Relaxed point defects in Ca3MoO6 (R-3)

Each is one defect in a periodic cell, named by the atoms that it adds and removes. Nearby atoms may have rearranged, and its site needn't be the most stable one. Unless it was free, the lattice is the bulk crystal's, which may come from another functional.

One Ca vacancy (Ca23Mo8O48, charge -2), relaxed in r2SCAN:
79
Lattice="0 0 -10.9386 -9.3468 5.3964 -3.6462 9.3468 5.3964 -3.6462" pbc="T T T"
O 0.58 9.346 -17.084
Ca -1.439 8.946 -15.989
O 3.064 8.292 -15.354
O -4.062 6.595 -15.337
O 5.281 6.584 -15.343
O -0.998 9.473 -13.811
O 0.589 3.955 -13.455
O 7.77 5.509 -13.54
O -1.543 5.6 -13.47
O 0.952 6.609 -13.469
Ca -3.812 5.894 -13.164
Ca 2.344 8.441 -13.154
Ca 5.587 5.943 -13.146
Mo 4.676 2.7 -12.747
Ca -1.458 3.534 -12.356
Ca -7.044 5.039 -12.358
Ca 2.334 5.057 -12.338
Ca -0.857 7.572 -12.305
O -5.646 6.859 -12.072
O 3.706 6.865 -12.068
O -3.149 7.863 -12.078
O 3.082 2.917 -11.688
O -3.681 3.952 -11.688
O 5.673 3.983 -11.703
O 0.639 9.276 -11.738
Mo -0.033 0.062 -10.881
Mo -4.687 8.076 -10.938
O -0.937 4.346 -10.309
O -7.739 5.175 -10.188
O 1.64 5.213 -10.191
O -0.624 7.001 -10.133
O 1.014 1.184 -9.871
O -4.084 6.643 -9.814
O 5.255 6.64 -9.79
O 3.146 8.315 -9.805
Ca 2.249 3.049 -9.5
Ca -3.128 4.502 -9.493
Ca 6.128 4.53 -9.52
Ca 0.873 8.663 -9.535
Mo 9.331 5.403 -9.151
Mo 0.002 5.41 -9.122
Ca -6.14 6.233 -8.699
Ca 3.191 6.258 -8.724
Ca -2.303 7.778 -8.703
O -0.939 9.589 -8.474
O -3.188 2.488 -8.412
O 4.076 4.114 -8.428
O -5.252 4.152 -8.421
O -1.605 5.627 -8.054
O 1.012 6.779 -8.105
O 0.69 4.073 -8.038
O 7.724 5.56 -8.043
Mo -4.643 2.697 -7.302
O -0.632 1.452 -6.455
O -5.647 6.825 -6.523
O 3.688 6.792 -6.515
O -3.068 7.869 -6.507
O 3.115 2.895 -6.158
O 5.6 3.914 -6.155
O -3.716 3.917 -6.125
Ca 0.816 3.178 -5.963
Ca -2.333 5.722 -5.887
Ca 7.042 5.71 -5.873
Ca 1.44 7.235 -5.936
Mo 4.669 8.075 -5.458
Ca -2.347 2.323 -5.066
Ca -5.571 4.87 -5.049
Ca 3.794 4.869 -5.047
O -0.956 4.148 -4.781
O -7.808 5.191 -4.808
O 1.524 5.157 -4.807
O -0.583 6.813 -4.801
O 1.007 1.257 -4.407
Mo 0.005 5.382 -3.655
O -3.082 2.47 -2.88
O -5.285 4.184 -2.863
O 4.071 4.204 -2.864
Ca 1.455 1.813 -2.235
O -0.587 1.459 -1.155

One Mo vacancy (Ca24Mo7O48, charge -6), loosely relaxed in r2SCAN:
79
Lattice="0 0 -10.9386 -9.3468 5.3964 -3.6462 9.3468 5.3964 -3.6462" pbc="T T T"
O 0.714 9.067 -16.816
Ca -1.327 9.085 -16.242
O 5.276 6.589 -15.381
O -4.042 6.587 -15.329
O 3.148 8.256 -15.303
O -0.966 9.491 -13.821
O -1.54 5.682 -13.461
O 0.968 6.668 -13.485
O 0.606 4.04 -13.43
O 7.495 5.649 -13.178
Ca -3.81 5.899 -13.161
Ca 5.472 5.933 -13.179
Ca 2.326 8.493 -13.208
Ca -7.197 5.099 -12.573
Ca 2.333 5.048 -12.369
Ca -1.473 3.625 -12.346
Ca -0.828 7.626 -12.319
O -5.546 6.889 -12.099
O 3.656 6.906 -12.068
O -3.088 7.888 -12.046
O 3.067 2.927 -11.736
O 5.575 3.943 -11.662
O -3.683 4.002 -11.683
O 0.644 9.304 -11.71
O -7.735 5.21 -10.171
O 1.621 5.188 -10.201
O -0.627 6.8 -10.22
O -1.003 4.119 -10.144
O -4.153 6.62 -9.811
O 5.29 6.619 -9.836
O 3.195 8.246 -9.78
Ca 6.193 4.53 -9.566
O 1.14 1.473 -9.514
Ca 2.397 3.084 -9.535
Ca -3.206 4.544 -9.514
Ca 0.816 8.784 -9.301
Mo -0.001 5.396 -9.118
Mo 9.345 5.395 -9.118
Ca -0.819 2.007 -8.934
Ca 3.205 6.247 -8.72
Ca -6.193 6.262 -8.671
Ca -2.4 7.703 -8.702
O -1.139 9.313 -8.697
O -3.194 2.545 -8.451
O -5.29 4.173 -8.395
O 4.151 4.17 -8.428
O 7.737 5.578 -8.059
O 1.002 6.672 -8.092
O 0.626 3.994 -8.014
O -1.623 5.602 -8.034
Mo -4.673 2.698 -7.292
Mo 4.674 2.698 -7.295
O 3.683 6.791 -6.551
O -5.575 6.855 -6.578
O -0.649 1.486 -6.526
O -3.068 7.864 -6.5
O 3.089 2.905 -6.192
O -3.658 3.886 -6.161
O 5.549 3.902 -6.139
Ca 0.827 3.163 -5.92
Ca -2.335 5.745 -5.866
Ca 1.474 7.171 -5.891
Ca 7.202 5.691 -5.642
Ca -5.476 4.861 -5.053
Ca 3.811 4.891 -5.076
O -7.499 5.149 -5.082
Ca -2.326 2.297 -5.022
O -0.968 4.125 -4.754
O 1.539 5.111 -4.779
O -0.605 6.755 -4.81
O 0.965 1.304 -4.42
Mo 0 5.397 -3.651
O -3.146 2.536 -2.927
O -5.279 4.202 -2.853
O 4.039 4.208 -2.906
Ca 1.33 1.716 -2.014
Mo -4.673 2.698 -1.825
Mo 4.673 2.699 -1.826
O -0.706 1.729 -1.421

One Mo vacancy (Ca24Mo7O48, charge -5, atomic moments summing to 0.8 μB), loosely relaxed in r2SCAN:
79
Lattice="0 0 -10.9386 -9.3468 5.3964 -3.6462 9.3468 5.3964 -3.6462" pbc="T T T"
O 0.702 9.091 -16.86
Ca -1.334 9.062 -16.217
O 5.276 6.587 -15.378
O -4.046 6.588 -15.33
O 3.135 8.265 -15.315
O -0.968 9.496 -13.826
O -1.539 5.674 -13.459
O 0.966 6.662 -13.482
O 0.601 4.029 -13.433
O 7.534 5.648 -13.247
Ca -3.808 5.903 -13.156
Ca 5.474 5.931 -13.191
Ca 2.329 8.488 -13.205
Ca -7.183 5.096 -12.548
Ca 2.329 5.051 -12.369
Ca -1.473 3.621 -12.342
Ca -0.832 7.621 -12.323
O -5.558 6.889 -12.095
O 3.668 6.9 -12.073
O -3.093 7.887 -12.048
O 3.071 2.931 -11.732
O -3.683 3.997 -11.684
O 5.599 3.956 -11.683
O 0.64 9.305 -11.705
O -7.738 5.208 -10.171
O 1.618 5.188 -10.2
O -0.627 6.817 -10.208
O -1.004 4.121 -10.147
O -4.147 6.623 -9.809
O 5.284 6.624 -9.834
O 3.184 8.265 -9.784
O 1.127 1.454 -9.558
Ca 6.184 4.528 -9.561
Ca 2.397 3.085 -9.537
Ca -3.209 4.542 -9.514
Ca 0.808 8.758 -9.323
Mo -0.001 5.396 -9.118
Mo 9.345 5.395 -9.118
Ca -0.812 2.033 -8.912
Ca 3.207 6.248 -8.721
Ca -6.185 6.263 -8.676
Ca -2.4 7.703 -8.699
O -1.127 9.331 -8.651
O -3.185 2.527 -8.446
O -5.283 4.168 -8.398
O 4.145 4.168 -8.429
O 7.739 5.581 -8.059
O 1.003 6.67 -8.089
O 0.624 3.976 -8.027
O -1.62 5.601 -8.036
Mo -4.674 2.698 -7.292
Mo 4.673 2.698 -7.295
O -5.597 6.841 -6.558
O 3.684 6.796 -6.551
O -0.646 1.485 -6.529
O -3.071 7.86 -6.503
O 3.094 2.905 -6.189
O -3.67 3.892 -6.157
O 5.56 3.903 -6.142
Ca 0.831 3.17 -5.916
Ca -2.33 5.741 -5.866
Ca 1.475 7.174 -5.894
Ca 7.19 5.694 -5.668
Ca 3.809 4.889 -5.081
Ca -2.33 2.303 -5.025
Ca -5.479 4.864 -5.043
O -7.539 5.151 -5.016
O -0.967 4.131 -4.755
O 1.538 5.118 -4.78
O -0.601 6.766 -4.806
O 0.967 1.3 -4.415
Mo 0 5.397 -3.651
O -3.132 2.527 -2.915
O -5.277 4.204 -2.857
O 4.044 4.207 -2.905
Ca 1.34 1.739 -2.038
Mo -4.673 2.698 -1.825
Mo 4.673 2.699 -1.826
O -0.691 1.706 -1.376

One interstitial O atom (Ca24Mo8O49, charge -2), loosely relaxed in r2SCAN:
81
Lattice="0 0 -10.9386 -9.3468 5.3964 -3.6462 9.3468 5.3964 -3.6462" pbc="T T T"
Ca -1.332 9.104 -15.903
O 5.244 6.619 -15.352
O 3.02 8.313 -15.364
O -4.039 6.614 -15.327
Mo -0.009 5.448 -14.556
O 7.786 5.613 -13.672
O -1.176 9.292 -13.652
O 0.586 3.977 -13.454
O -1.553 5.618 -13.425
O 0.952 6.617 -13.395
Ca 5.553 5.907 -13.211
Ca -3.849 5.895 -13.148
Ca 2.377 8.418 -13.101
Mo -4.712 2.721 -12.744
Mo 4.713 2.722 -12.744
Ca 2.342 5.042 -12.353
Ca -1.461 3.534 -12.344
Ca -7.214 5.086 -12.258
Ca -0.886 7.578 -12.279
O 3.761 6.839 -12.048
O -5.694 6.86 -12.046
O -3.194 7.823 -12.036
O 0.613 9.292 -11.828
O 3.114 2.943 -11.702
O -3.708 3.989 -11.681
O 5.694 4.023 -11.721
Mo -4.712 8.062 -10.91
O -0.98 4.091 -10.164
O 1.607 5.172 -10.181
O -0.625 6.853 -10.134
O 0.968 1.246 -10.028
O -7.457 5.125 -10.007
O -4.087 6.641 -9.779
O 3.148 8.298 -9.812
O 5.254 6.661 -9.749
Ca 0.872 8.646 -9.687
Ca 2.34 3.032 -9.563
Ca -3.18 4.514 -9.502
Ca 6.101 4.526 -9.458
Mo 0.001 5.351 -9.097
Ca 3.198 6.247 -8.706
Ca -2.328 7.76 -8.7
Ca -0.796 2.003 -8.612
Ca -6.118 6.236 -8.634
O -0.946 9.567 -8.609
O -3.092 2.429 -8.401
O -5.177 4.114 -8.391
O 4.045 4.117 -8.402
O 7.736 5.617 -8.185
O 0.64 3.853 -8.073
O 0.993 6.627 -8.059
O -1.597 5.589 -8.033
O 0.002 0.003 -7.759
Mo -4.624 2.68 -7.264
O -5.624 6.824 -6.487
O 3.677 6.815 -6.533
O -3.056 7.897 -6.523
O -0.71 1.773 -6.358
O 0.596 9.333 -6.381
O 5.611 3.916 -6.164
O 3.14 2.913 -6.105
O -3.706 3.933 -6.133
Ca 7.051 5.717 -6.043
Ca -2.317 5.784 -5.854
Ca 1.456 7.252 -5.918
Mo 0 0.001 -5.844
Ca 0.87 3.249 -5.81
Ca -5.555 4.895 -5.054
Ca 3.812 4.9 -5.061
Ca -2.341 2.376 -4.986
O -7.81 5.19 -4.961
O 1.546 5.232 -4.754
O -0.557 6.9 -4.753
O -0.973 4.252 -4.744
O 0.994 1.281 -4.539
O -5.311 4.197 -2.875
O 4.064 4.202 -2.887
O -3.096 2.512 -2.841
Ca 1.425 1.829 -2.397
O -0.587 1.433 -1.317
Mo 0 0.001 -0.146

One interstitial O atom (Ca24Mo8O49, charge -1, atomic moments summing to 0.9 μB), relaxed in r2SCAN:
81
Lattice="0 0 -10.9386 -9.3468 5.3964 -3.6462 9.3468 5.3964 -3.6462" pbc="T T T"
Ca -1.43 8.993 -16.048
O 5.259 6.617 -15.36
O 3.032 8.313 -15.353
O -4.041 6.615 -15.338
O -0.137 10.625 -14.951
Mo -0.007 5.446 -14.559
O 7.771 5.603 -13.656
O -1.118 9.318 -13.746
O 0.59 3.982 -13.453
O -1.545 5.627 -13.426
O 0.947 6.639 -13.405
Ca -3.838 5.9 -13.156
Ca 5.535 5.916 -13.211
Ca 2.372 8.443 -13.12
Mo -4.702 2.719 -12.752
Mo 4.69 2.713 -12.75
Ca 2.333 5.057 -12.351
Ca -1.457 3.544 -12.347
Ca -7.182 5.053 -12.272
Ca -0.881 7.571 -12.292
O -5.677 6.859 -12.054
O 3.743 6.86 -12.054
O -3.171 7.86 -12.075
O 0.594 9.331 -11.794
O 3.094 2.932 -11.706
O -3.697 3.985 -11.697
O 5.681 4.016 -11.736
Mo -4.697 8.078 -10.939
O -0.979 4.078 -10.16
O 1.603 5.166 -10.18
O -0.614 6.86 -10.155
O -7.48 5.196 -10.015
O 0.941 1.211 -9.911
O -4.072 6.649 -9.814
O 5.262 6.663 -9.76
O 3.143 8.301 -9.811
Ca 2.329 3.022 -9.553
Ca 0.872 8.627 -9.63
Ca -3.184 4.516 -9.519
Ca 6.101 4.538 -9.516
Mo 0.001 5.35 -9.104
Ca 3.202 6.244 -8.708
Ca -2.332 7.754 -8.719
Ca -0.837 2.021 -8.616
Ca -6.075 6.268 -8.644
O -0.949 9.569 -8.578
O -3.105 2.438 -8.404
O -5.188 4.128 -8.393
O 4.06 4.121 -8.435
O 7.773 5.6 -8.172
O 0.632 3.857 -8.07
O -1.603 5.593 -8.052
O 0.99 6.63 -8.061
Mo -4.639 2.689 -7.269
O -5.635 6.814 -6.49
O 3.683 6.819 -6.535
O -3.064 7.884 -6.538
O -0.642 1.762 -6.359
O 0.581 9.32 -6.361
O 5.623 3.925 -6.182
O 3.154 2.924 -6.128
O -3.71 3.926 -6.132
Ca 7.041 5.73 -6
Ca -2.323 5.757 -5.874
Ca 1.463 7.245 -5.911
Ca 0.896 3.285 -5.829
Mo 0.047 0.055 -5.686
Ca 3.82 4.901 -5.064
Ca -2.335 2.383 -5.006
Ca -5.55 4.887 -5.048
O -7.808 5.2 -4.911
O -0.566 6.872 -4.778
O -0.961 4.236 -4.744
O 1.555 5.233 -4.745
O 1.007 1.292 -4.488
Mo 9.342 5.394 -3.767
O -3.088 2.505 -2.859
O -5.321 4.203 -2.866
O 4.056 4.192 -2.89
Ca 1.451 1.851 -2.334
O -0.571 1.44 -1.275

One interstitial Ca atom (Ca25Mo8O48, charge +2), loosely relaxed in r2SCAN:
81
Lattice="0 0 -10.9386 -9.3468 5.3964 -3.6462 9.3468 5.3964 -3.6462" pbc="T T T"
O 0.565 9.358 -16.956
Mo 4.65 8.088 -16.399
Ca -1.702 8.954 -16.248
O -4.078 6.623 -15.381
O 5.237 6.6 -15.343
O 2.999 8.304 -15.341
Ca 0.693 8.563 -14.799
O -1.028 9.512 -13.862
O 0.593 3.983 -13.473
O -1.516 5.611 -13.48
O 7.784 5.656 -13.481
O 0.966 6.703 -13.487
Ca -3.789 5.93 -13.211
Ca 5.505 5.934 -13.186
Ca 2.552 8.447 -12.857
Ca -6.896 5.129 -12.417
Ca 2.345 5.08 -12.362
Ca -1.482 3.542 -12.346
Ca -0.913 7.536 -12.273
O -5.6 6.909 -12.126
O -3.129 7.89 -12.09
O 3.801 6.837 -11.969
O 5.591 3.982 -11.759
O 3.007 2.901 -11.738
O -3.718 3.975 -11.71
O 0.615 9.26 -11.737
Mo 0.006 0.017 -10.924
O -0.983 4.092 -10.194
O -7.755 5.076 -10.187
O 1.581 5.153 -10.225
O -0.648 6.88 -10.167
O -4.089 6.656 -9.854
O 3.165 8.324 -9.86
O 0.955 1.22 -9.793
O 5.348 6.67 -9.733
Ca 6.134 4.51 -9.59
Ca -3.196 4.554 -9.552
Ca 2.35 3.054 -9.544
Ca 0.863 8.6 -9.538
Mo -0.006 5.363 -9.166
Ca 3.243 6.243 -8.781
Ca -0.854 2.17 -8.681
Ca -6.078 6.262 -8.721
Ca -2.358 7.724 -8.742
O 4.102 4.148 -8.453
O -3.097 2.49 -8.41
O -5.12 4.186 -8.336
O -0.944 9.52 -8.328
O 1.038 6.688 -8.189
O 0.626 3.909 -8.075
O -1.57 5.595 -8.062
O 7.785 5.568 -8.009
Mo 4.682 2.723 -7.316
Mo -4.535 2.701 -7.202
O 3.703 6.825 -6.563
O -3.174 7.843 -6.61
O -0.598 1.471 -6.49
O -5.728 6.782 -6.524
O 3.137 2.91 -6.184
O 5.627 3.924 -6.167
Ca 1.476 7.138 -6.128
O -3.658 3.901 -6.044
Ca 0.894 3.223 -5.927
Ca -2.335 5.759 -5.902
Ca 6.993 5.713 -5.815
Mo -0.005 0.041 -5.393
Ca -5.543 4.871 -5.059
Ca 3.794 4.879 -5.071
Ca -2.309 2.352 -4.956
O -0.935 4.202 -4.809
O 1.522 5.208 -4.815
O -0.568 6.9 -4.807
O -7.813 5.145 -4.731
O 1.019 1.273 -4.428
Mo 0.003 5.359 -3.664
O -5.279 4.187 -2.883
O 4.004 4.187 -2.901
O -3.059 2.458 -2.826
Ca 1.447 1.83 -2.224
Mo 4.584 2.684 -1.853
O -0.569 1.417 -1.137

One interstitial Mo atom (Ca24Mo9O48, charge +6), loosely relaxed in r2SCAN:
81
Lattice="0 0 -10.9386 -9.3468 5.3964 -3.6462 9.3468 5.3964 -3.6462" pbc="T T T"
Ca -1.75 8.974 -16.527
O 0.522 9.223 -16.467
O -4.084 6.63 -15.371
O 2.422 8.293 -15.039
Mo 0.625 8.49 -14.768
O -0.896 9.247 -13.952
O -1.524 5.624 -13.549
O 7.804 5.758 -13.495
O 0.806 6.999 -13.533
O 0.605 4.082 -13.438
Ca -3.827 5.964 -13.219
Ca 5.498 5.994 -13.233
Ca -6.884 5.12 -12.358
Ca 2.407 5.107 -12.354
Ca 2.41 8.484 -12.45
Ca -1.411 3.638 -12.296
Ca -1.006 7.517 -12.185
O -3.172 7.913 -12.165
O -5.636 6.914 -12.102
O 3.827 6.847 -11.993
O -3.689 3.91 -11.795
O 5.653 3.985 -11.849
O 3.016 2.943 -11.726
O 0.456 9.357 -11.544
Mo -0.069 0.236 -11.017
O -0.962 4.07 -10.18
O -7.959 4.756 -10.198
O 1.573 5.169 -10.243
O -0.63 6.887 -10.121
O 3.103 8.347 -9.959
O -4.036 6.642 -9.93
O 0.936 1.167 -9.763
O 5.324 6.667 -9.755
Ca 6.088 4.481 -9.693
Ca -3.19 4.521 -9.599
Ca 2.344 3.063 -9.547
Ca 0.842 8.578 -9.395
Mo 0.005 5.356 -9.148
Ca 3.234 6.245 -8.838
Ca -2.358 7.681 -8.765
Ca -0.836 2.215 -8.637
Ca -5.877 6.328 -8.628
O 4.102 4.157 -8.461
O -3.066 2.495 -8.38
O -5.081 4.198 -8.357
O 7.709 5.549 -8.163
O 1.058 6.665 -8.17
O 0.666 3.905 -8.071
O -1.556 5.563 -8.054
O -0.938 9.509 -8.113
Mo 4.681 2.736 -7.343
Mo -4.518 2.712 -7.228
O -3.267 7.765 -6.687
O -0.482 1.391 -6.51
O -5.757 6.736 -6.456
O 3.749 6.85 -6.529
O 5.665 3.904 -6.178
O 3.188 2.911 -6.142
Ca 1.537 7.075 -6.141
Ca 0.986 3.237 -5.979
O -3.693 3.898 -6.013
Ca 7.036 5.607 -5.947
Ca -2.415 5.764 -5.939
Mo 0.032 0.086 -5.263
Ca -2.261 2.334 -5.181
Ca 3.843 4.867 -5.055
Ca -5.573 4.845 -5.036
O -0.916 4.227 -4.877
O -0.453 7.027 -4.761
O 1.534 5.234 -4.737
O -7.849 5.137 -4.612
O 5.31 6.65 -4.503
O 1.086 1.274 -4.421
Mo -0.044 5.288 -3.716
O -2.886 2.453 -3
O 3.996 4.179 -2.905
O -5.335 4.102 -2.814
Ca 1.529 1.907 -2.225
Mo -4.399 2.647 -2.059
Mo 4.585 2.686 -1.834
O -0.576 1.477 -1.282

One interstitial Mo atom (Ca24Mo9O48, charge +5, atomic moments summing to 0.9 μB), loosely relaxed in r2SCAN:
81
Lattice="0 0 -10.9386 -9.3468 5.3964 -3.6462 9.3468 5.3964 -3.6462" pbc="T T T"
Ca -1.749 8.963 -16.59
O 0.512 9.349 -16.619
O -4.08 6.621 -15.359
O 2.349 8.275 -15.112
Mo 0.52 8.493 -14.837
O -0.928 9.275 -13.978
O -1.527 5.59 -13.512
O 7.788 5.764 -13.478
O 0.798 6.898 -13.528
O 0.619 4.029 -13.417
Ca -3.816 5.954 -13.205
Ca 5.495 5.991 -13.213
Ca 2.398 8.466 -12.651
Ca -6.912 5.102 -12.352
Ca -1.405 3.588 -12.283
Ca 2.405 5.098 -12.342
Ca -0.98 7.517 -12.195
O -3.158 7.907 -12.152
O -5.627 6.907 -12.102
O 3.799 6.855 -12.001
O -3.69 3.888 -11.773
O 5.666 3.967 -11.848
O 3.024 2.933 -11.714
O 0.49 9.351 -11.586
Mo -0.038 0.17 -10.936
O -0.966 4.077 -10.174
O -7.946 4.894 -10.194
O 1.578 5.161 -10.237
O -0.633 6.888 -10.124
O -4.047 6.638 -9.92
O 3.114 8.346 -9.919
O 0.94 1.219 -9.755
O 5.322 6.673 -9.775
Ca 6.116 4.491 -9.682
Ca -3.194 4.525 -9.582
Ca 2.351 3.066 -9.534
Ca 0.846 8.59 -9.426
Mo 0.007 5.362 -9.144
Ca 3.244 6.24 -8.834
Ca -2.361 7.672 -8.769
Ca -0.85 2.22 -8.623
Ca -5.905 6.33 -8.629
O 4.113 4.157 -8.462
O -3.09 2.505 -8.39
O -5.124 4.191 -8.379
O 7.741 5.547 -8.17
O 1.063 6.673 -8.183
O 0.667 3.916 -8.065
O -0.948 9.484 -8.116
O -1.552 5.566 -8.047
Mo 4.683 2.73 -7.344
Mo -4.56 2.725 -7.236
O -3.283 7.742 -6.697
O -0.504 1.463 -6.477
O 3.756 6.839 -6.536
O -5.764 6.73 -6.446
O 3.181 2.919 -6.155
O 5.667 3.902 -6.177
Ca 1.537 7.112 -6.148
Ca 0.969 3.277 -5.954
O -3.695 3.91 -6.04
Ca 7.086 5.588 -5.946
Ca -2.388 5.76 -5.913
Mo 0.091 0.116 -5.284
Ca -2.259 2.347 -5.175
Ca 3.846 4.867 -5.053
Ca -5.558 4.846 -5.024
O -0.907 4.273 -4.845
O -0.472 7.042 -4.799
O 1.542 5.241 -4.726
O -7.831 5.117 -4.595
O 5.303 6.638 -4.49
O 1.092 1.311 -4.391
Mo 0.006 5.301 -3.637
O -2.878 2.435 -2.985
O 4.002 4.176 -2.897
O -5.312 4.094 -2.81
Ca 1.518 1.861 -2.171
Mo -4.396 2.632 -2.051
Mo 4.588 2.677 -1.831
O -0.564 1.422 -1.218

O in place of one Ca atom (Ca23Mo8O49, charge +2), loosely relaxed in r2SCAN:
80
Lattice="0 0 -10.9386 -9.3468 5.3964 -3.6462 9.3468 5.3964 -3.6462" pbc="T T T"
O 0.533 9.314 -17.202
Ca -1.442 8.94 -15.971
O -4.044 6.607 -15.367
O 5.318 6.603 -15.378
O 3.046 8.289 -15.382
Mo 0.013 5.405 -14.555
Mo 9.202 5.472 -14.535
O -0.932 9.51 -13.757
O 0.587 3.933 -13.477
O -1.552 5.576 -13.459
O 7.767 5.564 -13.464
O 0.932 6.598 -13.371
Ca -3.831 5.873 -13.195
Ca 5.542 5.939 -13.164
Ca 2.434 8.328 -13.212
Mo 4.691 2.707 -12.756
Mo 0.129 10.538 -12.579
Ca -1.492 3.508 -12.392
Ca -7.058 4.995 -12.411
Ca -0.926 7.51 -12.395
Ca 2.325 5.015 -12.304
O -3.151 7.873 -12.132
O -5.648 6.819 -12.043
O 3.698 6.825 -12.019
O 3.089 2.892 -11.699
O -3.708 3.955 -11.719
O 5.679 3.987 -11.708
O 0.652 9.19 -11.559
Mo -4.669 8.075 -10.979
O -0.981 4.326 -10.324
O -7.807 5.132 -10.153
O -0.597 7.074 -10.178
O 1.554 5.072 -10.074
O 0.957 1.177 -9.851
O -4.045 6.659 -9.829
O 5.268 6.684 -9.757
O 3.126 8.299 -9.764
Ca 2.34 2.946 -9.563
Ca 6.121 4.569 -9.554
Ca -3.21 4.475 -9.53
Mo -0.129 5.564 -9.315
Ca 0.938 8.623 -9.25
Ca 3.217 6.214 -8.704
Ca -6.059 6.251 -8.722
Ca -2.407 7.839 -8.669
O 4.068 4.086 -8.477
O -0.973 9.618 -8.505
O -3.224 2.483 -8.42
O -5.304 4.121 -8.438
O 7.826 5.754 -8.231
O -0.483 2.483 -8.112
O -1.569 5.612 -8.108
O 0.409 3.533 -8.002
O 0.97 6.514 -8.026
Mo -4.655 2.697 -7.279
O -0.665 1.906 -6.934
O -5.651 6.845 -6.554
O 3.684 6.789 -6.527
O -3.043 7.887 -6.507
O 3.151 2.92 -6.164
O 5.629 3.939 -6.23
O -3.723 3.967 -6.19
Ca 7.018 5.749 -5.984
Ca -2.304 5.759 -5.887
Ca 1.451 7.218 -5.891
Ca 0.969 3.249 -5.701
Mo 4.659 8.079 -5.488
Ca -2.399 2.467 -5.054
Ca -5.534 4.907 -5.078
Ca 3.847 4.885 -5.042
O -0.919 4.188 -4.802
O -7.783 5.243 -4.744
O 1.572 5.214 -4.729
O -0.567 6.847 -4.728
O 0.962 1.251 -4.492
O -3.086 2.489 -2.915
O -5.305 4.172 -2.895
O 4.063 4.202 -2.859
Ca 1.482 1.833 -2.231
O -0.6 1.429 -1.188

O in place of one Ca atom (Ca23Mo8O49, charge -2), loosely relaxed in r2SCAN:
80
Lattice="0 0 -10.9386 -9.3468 5.3964 -3.6462 9.3468 5.3964 -3.6462" pbc="T T T"
O 0.549 9.32 -17.09
Ca -1.457 8.915 -15.995
O 5.252 6.548 -15.351
O 3.023 8.246 -15.374
O -4.089 6.566 -15.338
O -1.032 9.436 -13.825
O 7.75 5.492 -13.529
O -1.575 5.572 -13.502
O 0.558 3.922 -13.445
O 0.924 6.571 -13.448
Ca -3.831 5.851 -13.161
Ca 5.561 5.914 -13.156
Ca 2.329 8.397 -13.17
Mo -0.04 10.763 -12.812
Ca -1.492 3.518 -12.363
Ca -7.067 4.994 -12.364
Ca -0.888 7.538 -12.352
Ca 2.307 5.018 -12.341
O -5.646 6.806 -12.052
O 3.68 6.817 -12.067
O -3.159 7.823 -12.078
O 0.613 9.219 -11.788
O 3.057 2.886 -11.709
O -3.727 3.911 -11.683
O 5.648 3.947 -11.711
Mo -0.059 0.046 -10.875
Mo -4.691 8.043 -10.928
Mo 4.68 8.06 -10.95
O -1.019 4.493 -10.404
O -7.766 5.145 -10.201
O 1.597 5.135 -10.16
O -0.636 7.014 -10.138
O 1.015 1.142 -9.879
O -4.071 6.619 -9.789
O 5.22 6.61 -9.788
O 3.126 8.309 -9.837
Ca 0.861 8.755 -9.593
Ca 2.304 2.969 -9.528
Ca -3.14 4.469 -9.498
Ca 6.109 4.502 -9.523
Mo -0.024 5.505 -9.19
Ca -6.153 6.192 -8.71
Ca 3.132 6.23 -8.718
Ca -2.322 7.779 -8.673
O -0.964 9.587 -8.481
O -3.216 2.456 -8.425
O -5.271 4.114 -8.444
O 4.083 4.073 -8.426
O 0.438 3.505 -8.253
O 0.996 6.989 -8.219
O 7.707 5.515 -8.037
O -1.536 5.589 -8.031
O 1.068 4.724 -7.656
O -5.661 6.795 -6.536
O 3.658 6.754 -6.526
O -3.075 7.824 -6.507
O -0.682 1.406 -6.447
O 3.105 2.851 -6.161
O -3.729 3.886 -6.136
O 5.592 3.883 -6.146
Ca 0.788 3.125 -5.967
Ca 1.385 7.18 -6.008
Ca -2.345 5.682 -5.865
Ca 7.015 5.698 -5.874
Mo 4.632 8.039 -5.463
Mo -4.688 8.064 -5.469
Ca -2.377 2.288 -5.061
Ca -5.588 4.843 -5.051
Ca 3.772 4.838 -5.066
O -0.965 4.105 -4.787
O 1.524 5.127 -4.757
O -7.817 5.197 -4.811
O -0.593 6.779 -4.811
O 0.986 1.21 -4.413
Mo -0.002 5.346 -3.661
O -3.113 2.443 -2.885
O -5.312 4.15 -2.871
O 4.055 4.167 -2.877
Ca 1.43 1.792 -2.242
O -0.613 1.447 -1.143
